Relaxed structures: Fm-3m ZrN(100) on Cmcm ZrSi2(010)

5 cells of ZrN(100) on 4 of ZrSi2(010), with [031] along [001]; the film is strained by +1.7% and +1.2% in the plane and −0.2% along its normal. The learned potential PET-MAD placed the film on the substrate, for up to three pairs of terminations. DFT then relaxed up to 6 Å on each side of the interface, with the rest of the substrate held and the rest of the film rigid, and the same atoms of each slab alone.

The interface (30 N, 32 Si and 46 Zr atoms), relaxed in r2SCAN+rVV10:
108
Lattice="7.3272 0 0 0 7.3641 0 0 0 40.32" pbc="T T F"
Si 2.749 0.001 6.9
Si 6.413 0.001 6.9
Si 0.911 1.836 6.899
Si 4.575 1.836 6.899
Si 2.749 3.683 6.9
Si 6.413 3.683 6.9
Si 0.911 5.518 6.899
Si 4.575 5.518 6.899
Zr 2.746 1.838 9.073
Zr 6.41 1.838 9.073
Zr 2.746 5.52 9.073
Zr 6.41 5.52 9.073
Si 0.915 3.68 9.815
Si 4.578 3.68 9.815
Si 0.915 7.362 9.815
Si 4.578 7.362 9.815
Si 2.748 0 11.373
Si 6.411 0 11.373
Si 2.748 3.682 11.373
Si 6.411 3.682 11.373
Zr 0.916 1.841 12.168
Zr 4.58 1.841 12.168
Zr 0.916 5.523 12.168
Zr 4.58 5.523 12.168
Si 0.916 0 14.305
Si 4.58 0 14.305
Si 2.748 1.841 14.307
Si 6.411 1.841 14.307
Si 0.916 3.682 14.305
Si 4.58 3.682 14.305
Si 2.748 5.523 14.307
Si 6.411 5.523 14.307
Zr 2.753 3.725 16.419
Zr 2.743 7.323 16.419
Zr 6.403 0.051 16.457
Zr 6.42 3.634 16.457
Si 0.866 5.547 17.263
Si 4.63 5.503 17.264
Si 4.407 1.826 17.429
Si 1.089 1.859 17.427
Si 6.412 1.843 18.68
Si 2.749 5.525 18.722
Si 6.412 5.527 18.913
Zr 1.008 3.784 19.449
Zr 0.793 0.095 19.473
Zr 4.706 3.593 19.474
Zr 4.487 7.267 19.453
Si 2.748 1.846 20.367
Zr 6.412 5.53 21.709
N 7.212 0.353 21.975
Zr 0.477 2.533 22.05
N 5.612 3.345 21.975
N 1.257 4.722 21.973
N 4.239 6.34 21.972
Zr 5.02 1.164 22.05
Zr 3.426 4.135 22.051
Zr 2.07 6.929 22.055
N 2.748 1.849 22.21
N 6.412 5.531 24.19
Zr 7.155 0.332 24.286
N 4.954 1.126 24.274
Zr 2.748 1.85 24.337
N 0.543 2.573 24.274
Zr 5.669 3.366 24.285
N 3.471 4.06 24.274
Zr 1.242 4.785 24.289
Zr 4.255 6.278 24.289
N 2.026 7.003 24.276
N 7.145 0.377 26.572
Zr 4.947 1.113 26.572
N 2.748 1.85 26.572
Zr 0.55 2.586 26.572
N 5.679 3.322 26.572
Zr 3.481 4.059 26.572
N 1.283 4.795 26.572
Zr 6.412 5.532 26.572
N 4.214 6.268 26.572
Zr 2.016 7.004 26.572
Zr 7.145 0.377 28.856
N 4.947 1.113 28.856
Zr 2.748 1.85 28.856
N 0.55 2.586 28.856
Zr 5.679 3.322 28.856
N 3.481 4.059 28.856
Zr 1.283 4.795 28.856
N 6.412 5.532 28.856
Zr 4.214 6.268 28.856
N 2.016 7.004 28.856
Zr 4.946 1.112 31.124
Zr 0.55 2.585 31.124
Zr 3.481 4.058 31.124
Zr 6.412 5.531 31.124
Zr 2.015 7.004 31.124
N 7.146 0.376 31.157
N 2.749 1.849 31.157
N 5.68 3.322 31.157
N 1.284 4.795 31.157
N 4.215 6.267 31.157
Zr 7.146 0.377 33.297
Zr 2.749 1.85 33.297
Zr 5.68 3.323 33.297
Zr 1.284 4.796 33.297
Zr 4.215 6.269 33.297
N 4.949 1.114 33.485
N 0.552 2.587 33.485
N 3.483 4.06 33.485
N 6.414 5.533 33.485
N 2.018 7.005 33.485

The strained slab of Fm-3m ZrN(100) alone (30 N and 30 Zr atoms), relaxed in r2SCAN+rVV10:
60
Lattice="7.3272 0 0 0 7.3641 0 0 0 25.6" pbc="T T F"
N 7.147 0.383 7.075
N 2.75 1.856 7.075
N 5.681 3.328 7.075
N 1.285 4.801 7.075
N 4.216 6.274 7.075
Zr 4.948 1.119 7.214
Zr 0.552 2.592 7.214
Zr 3.483 4.065 7.214
Zr 6.414 5.538 7.214
Zr 2.018 7.01 7.214
N 4.948 1.119 9.343
N 0.552 2.592 9.343
N 3.483 4.065 9.343
N 6.414 5.537 9.343
N 2.018 7.01 9.343
Zr 7.146 0.383 9.416
Zr 2.75 1.856 9.416
Zr 5.681 3.328 9.416
Zr 1.285 4.801 9.416
Zr 4.216 6.274 9.416
N 7.146 0.383 11.658
Zr 4.948 1.119 11.658
N 2.75 1.856 11.658
Zr 0.552 2.592 11.658
N 5.681 3.328 11.658
Zr 3.483 4.065 11.658
N 1.285 4.801 11.658
Zr 6.414 5.537 11.658
N 4.216 6.274 11.658
Zr 2.017 7.01 11.658
Zr 7.146 0.383 13.943
N 4.948 1.119 13.943
Zr 2.75 1.856 13.943
N 0.552 2.592 13.943
Zr 5.681 3.328 13.943
N 3.483 4.065 13.943
Zr 1.285 4.801 13.943
N 6.414 5.537 13.943
Zr 4.216 6.274 13.943
N 2.017 7.01 13.943
N 7.147 0.382 16.243
Zr 4.948 1.118 16.21
N 2.751 1.855 16.243
Zr 0.552 2.591 16.21
N 5.682 3.328 16.243
Zr 3.482 4.064 16.21
N 1.285 4.801 16.243
Zr 6.413 5.537 16.21
N 4.216 6.273 16.243
Zr 2.017 7.01 16.21
Zr 7.147 0.383 18.383
Zr 2.751 1.856 18.383
Zr 5.682 3.329 18.383
Zr 1.285 4.802 18.383
Zr 4.216 6.275 18.383
N 4.95 1.12 18.571
N 0.554 2.593 18.571
N 3.485 4.066 18.571
N 6.416 5.539 18.571
N 2.02 7.011 18.571

The interface (30 N, 32 Si and 46 Zr atoms), relaxed in r2SCAN+rVV10:
108
Lattice="7.3272 0 0 0 7.3641 0 0 0 40.32" pbc="T T F"
Si 2.745 1.839 6.75
Si 6.409 1.839 6.75
Si 2.745 5.521 6.75
Si 6.409 5.521 6.75
Zr 0.913 3.681 7.339
Zr 4.577 3.681 7.339
Zr 0.913 7.363 7.339
Zr 4.577 7.363 7.339
Si 2.746 0.001 9.456
Si 6.41 0.001 9.456
Si 0.916 1.842 9.453
Si 4.579 1.842 9.453
Si 2.746 3.683 9.456
Si 6.41 3.683 9.456
Si 0.916 5.524 9.453
Si 4.579 5.524 9.453
Zr 2.748 1.841 11.604
Zr 6.411 1.841 11.604
Zr 2.748 5.523 11.604
Zr 6.411 5.523 11.604
Si 0.916 0 12.399
Si 4.58 0 12.399
Si 0.916 3.682 12.399
Si 4.58 3.682 12.399
Si 2.748 0 13.94
Si 6.411 0 13.94
Si 2.748 3.682 13.94
Si 6.411 3.682 13.94
Zr 0.916 1.841 14.735
Zr 4.58 1.841 14.735
Zr 0.916 5.523 14.735
Zr 4.58 5.523 14.735
Si 2.742 1.843 16.883
Si 6.417 1.844 16.882
Si 0.915 3.694 16.897
Si 4.58 3.688 16.875
Si 2.738 5.521 16.906
Si 6.421 5.529 16.906
Si 0.916 7.356 16.898
Si 4.578 7.361 16.875
Zr 2.74 0 19.007
Zr 2.744 3.693 19.005
Zr 6.418 3.689 19.006
Zr 6.413 7.359 19.003
Si 4.58 1.845 19.348
Si 0.914 1.845 19.743
Si 4.579 5.526 19.751
Si 0.914 5.529 20.364
Zr 1.588 0.445 22.076
Zr 0.239 3.253 22.076
Zr 3.181 4.854 22.076
Zr 5.972 6.211 22.077
Zr 4.577 1.85 22.156
N 0.913 5.531 22.249
N 6.707 1.065 22.293
N 2.447 2.636 22.291
N 5.361 3.988 22.291
N 3.793 7.077 22.291
N 1.645 0.379 24.408
N 4.577 1.85 24.439
N 0.182 3.322 24.408
N 3.112 4.796 24.408
N 6.041 6.269 24.408
Zr 6.776 1.088 24.47
Zr 2.377 2.612 24.47
Zr 5.334 4.061 24.47
Zr 0.913 5.532 24.459
Zr 3.82 7.003 24.47
Zr 1.646 0.377 26.756
N 6.775 1.114 26.756
Zr 4.577 1.85 26.756
N 2.379 2.586 26.756
Zr 0.18 3.323 26.756
N 5.309 4.059 26.756
Zr 3.111 4.796 26.756
N 0.913 5.532 26.756
Zr 6.042 6.269 26.756
N 3.844 7.005 26.756
N 1.646 0.377 29.041
Zr 6.775 1.114 29.041
N 4.577 1.85 29.041
Zr 2.379 2.586 29.041
N 0.18 3.323 29.041
Zr 5.309 4.059 29.041
N 3.111 4.796 29.041
Zr 0.913 5.532 29.041
N 6.042 6.269 29.041
Zr 3.844 7.005 29.041
Zr 1.646 0.377 31.308
N 6.776 1.113 31.341
Zr 4.576 1.849 31.308
N 2.379 2.586 31.341
Zr 0.18 3.322 31.308
N 5.31 4.059 31.341
Zr 3.111 4.795 31.308
N 0.914 5.532 31.341
Zr 6.042 6.268 31.308
N 3.845 7.004 31.341
Zr 6.776 1.114 33.481
Zr 2.379 2.587 33.481
Zr 5.31 4.06 33.481
Zr 0.914 5.533 33.481
Zr 3.845 7.006 33.481
N 1.648 0.378 33.669
N 4.579 1.851 33.669
N 0.182 3.324 33.669
N 3.113 4.797 33.669
N 6.044 6.27 33.669

The interface (30 N, 32 Si and 46 Zr atoms), relaxed in r2SCAN+rVV10:
108
Lattice="7.3272 0 0 0 7.3641 0 0 0 40.32" pbc="T T F"
Zr 2.744 3.681 6.797
Zr 6.407 3.681 6.797
Zr 2.744 7.363 6.797
Zr 6.407 7.363 6.797
Si 0.914 1.838 7.135
Si 4.578 1.838 7.135
Si 0.914 5.52 7.135
Si 4.578 5.52 7.135
Si 2.747 1.84 8.822
Si 6.41 1.84 8.822
Si 2.747 5.522 8.822
Si 6.41 5.522 8.822
Zr 0.915 3.68 9.729
Zr 4.578 3.68 9.729
Zr 0.915 7.362 9.729
Zr 4.578 7.362 9.729
Si 2.748 0 11.843
Si 6.411 0 11.843
Si 0.916 1.841 11.841
Si 4.58 1.841 11.841
Si 2.748 3.682 11.843
Si 6.411 3.682 11.843
Si 0.916 5.523 11.841
Si 4.58 5.523 11.841
Zr 2.748 1.841 13.979
Zr 6.411 1.841 13.979
Zr 2.748 5.523 13.979
Zr 6.411 5.523 13.979
Si 0.916 0 14.774
Si 4.58 0 14.774
Si 0.916 3.682 14.774
Si 4.58 3.682 14.774
Si 2.748 0 16.299
Si 6.412 0 16.323
Si 2.748 3.682 16.299
Si 6.412 3.682 16.302
Zr 4.562 1.833 17.113
Zr 0.909 1.858 17.113
Zr 0.935 5.53 17.113
Zr 4.588 5.506 17.113
Si 0.898 0.137 19.322
Si 6.275 1.817 19.333
Si 2.759 1.855 19.308
Si 0.931 3.679 19.288
Si 4.566 3.686 19.289
Si 2.739 5.509 19.308
Si 6.55 5.546 19.332
Si 4.601 7.226 19.323
Zr 6.415 7.362 21.561
Zr 1.939 1.472 21.993
Zr 4.944 2.86 21.986
Zr 0.559 4.5 21.986
Zr 3.564 5.886 21.992
N 4.216 0.755 22.216
N 7.173 2.213 22.216
N 2.751 3.68 22.229
N 5.657 5.145 22.216
N 1.286 6.604 22.217
N 2.025 1.474 24.315
N 4.946 2.951 24.312
N 0.557 4.408 24.312
N 3.478 5.885 24.315
Zr 4.232 0.72 24.357
Zr 7.133 2.193 24.355
Zr 2.752 3.68 24.35
Zr 5.697 5.166 24.355
Zr 1.272 6.639 24.357
N 6.415 7.362 24.357
N 4.217 0.734 26.666
Zr 2.019 1.47 26.666
N 7.148 2.207 26.666
Zr 4.95 2.943 26.666
N 2.752 3.68 26.666
Zr 0.553 4.416 26.666
N 5.683 5.152 26.666
Zr 3.484 5.889 26.666
N 1.286 6.625 26.666
Zr 6.415 7.362 26.666
Zr 4.217 0.734 28.95
N 2.019 1.47 28.95
Zr 7.148 2.207 28.95
N 4.95 2.943 28.95
Zr 2.752 3.68 28.95
N 0.553 4.416 28.95
Zr 5.683 5.152 28.95
N 3.484 5.889 28.95
Zr 1.286 6.625 28.95
N 6.415 7.362 28.95
Zr 2.019 1.47 31.217
Zr 4.949 2.942 31.217
Zr 0.553 4.415 31.217
Zr 3.484 5.888 31.217
Zr 6.415 7.361 31.217
N 4.218 0.733 31.25
N 7.149 2.206 31.25
N 2.752 3.679 31.25
N 5.683 5.152 31.25
N 1.287 6.625 31.25
Zr 4.218 0.735 33.39
Zr 7.149 2.207 33.39
Zr 2.752 3.68 33.39
Zr 5.683 5.153 33.39
Zr 1.287 6.626 33.39
N 2.021 1.471 33.578
N 4.952 2.944 33.578
N 0.556 4.417 33.578
N 3.486 5.89 33.578
N 6.417 7.363 33.578
